Relaxed crystal structures

K3AsS4 (Pnma), relaxed in r2SCAN+rVV10:
{"group": "Pnma", "cell": {"a": 9.045, "b": 10.524, "c": 9.245}, "sites": [["K", "4c", 0.1406, 0.25, 0.0842], ["K", "8d", 0.0554, 0.5435, 0.299], ["As", "4c", 0.2198, 0.25, 0.521], ["S", "4c", 0.0043, 0.25, 0.4142], ["S", "4c", 0.1896, 0.25, 0.7536], ["S", "8d", 0.161, 0.5793, 0.9617]]}

K3TaS4 (Pnma), relaxed in r2SCAN+rVV10:
{"group": "Pnma", "cell": {"a": 9.231, "b": 10.638, "c": 9.337}, "sites": [["K", "4c", 0.1346, 0.25, 0.083], ["K", "8d", 0.0565, 0.5442, 0.2885], ["Ta", "4c", 0.2135, 0.25, 0.514], ["S", "4c", -0.012, 0.25, 0.4151], ["S", "4c", 0.1917, 0.25, 0.756], ["S", "8d", 0.1665, 0.5734, 0.9474]]}

Cs3TaS4 (Pnma), relaxed in r2SCAN+rVV10:
{"group": "Pnma", "cell": {"a": 9.91, "b": 11.494, "c": 9.929}, "sites": [["Cs", "4c", 0.1492, 0.25, 0.0872], ["Cs", "8d", 0.0461, 0.5393, 0.2915], ["Ta", "4c", 0.2222, 0.25, 0.5179], ["S", "4c", 0.0095, 0.25, 0.43], ["S", "4c", 0.2076, 0.25, 0.7461], ["S", "8d", 0.1678, 0.5861, 0.9522]]}

Rb3TaS4 (Pnma), relaxed in r2SCAN+rVV10:
{"group": "Pnma", "cell": {"a": 9.55, "b": 10.99, "c": 9.595}, "sites": [["Rb", "4c", 0.142, 0.25, 0.0858], ["Rb", "8d", 0.051, 0.5419, 0.29], ["Ta", "4c", 0.2179, 0.25, 0.5159], ["S", "4c", -0.0017, 0.25, 0.4225], ["S", "4c", 0.1997, 0.25, 0.7517], ["S", "8d", 0.1671, 0.5789, 0.9493]]}

Cs3SbS4 (Pnma), relaxed in r2SCAN+rVV10:
{"group": "Pnma", "cell": {"a": 9.886, "b": 11.591, "c": 9.983}, "sites": [["Cs", "4c", 0.1503, 0.25, 0.089], ["Cs", "8d", 0.0461, 0.5403, 0.2973], ["Sb", "4c", 0.2252, 0.25, 0.5208], ["S", "4c", 0.008, 0.25, 0.4247], ["S", "4c", 0.2026, 0.25, 0.7542], ["S", "8d", 0.1607, 0.5823, 0.9572]]}

Cs3PaS4 (Pnma), relaxed in r2SCAN+rVV10:
{"group": "Pnma", "cell": {"a": 10.179, "b": 11.752, "c": 10.331}, "sites": [["Cs", "4c", 0.1522, 0.25, 0.0702], ["Cs", "8d", 0.0418, 0.5414, 0.2875], ["Pa", "4c", 0.2264, 0.25, 0.5038], ["S", "4c", -0.0012, 0.25, 0.4081], ["S", "4c", 0.2057, 0.25, 0.7447], ["S", "8d", 0.1707, 0.5613, 0.9558]]}

Sr3CaS4 (R-3m), relaxed in r2SCAN+rVV10:
{"group": "R-3m", "cell": {"a": 4.194, "c": 41.124}, "sites": [["Ca", "3a", 0, 0, 0], ["Sr", "3b", 0, 0, 0.5], ["Sr", "6c", 0, 0, 0.2521], ["S", "6c", 0, 0, 0.1239], ["S", "6c", 0, 0, 0.3718]]}

Cs3TaS4 (P213), relaxed in r2SCAN+rVV10:
{"group": "P2_13", "cell": {"a": 10.475}, "sites": [["Cs", "4a", 0.2974, 0.2974, 0.2974], ["Cs", "4a", 0.5592, 0.5592, 0.5592], ["Cs", "4a", 0.7725, 0.7725, 0.7725], ["Ta", "4a", 0.9863, 0.9863, 0.9863], ["S", "4a", 0.1105, 0.1105, 0.1105], ["S", "12b", 0.0498, -0.0038, 0.7783]]}
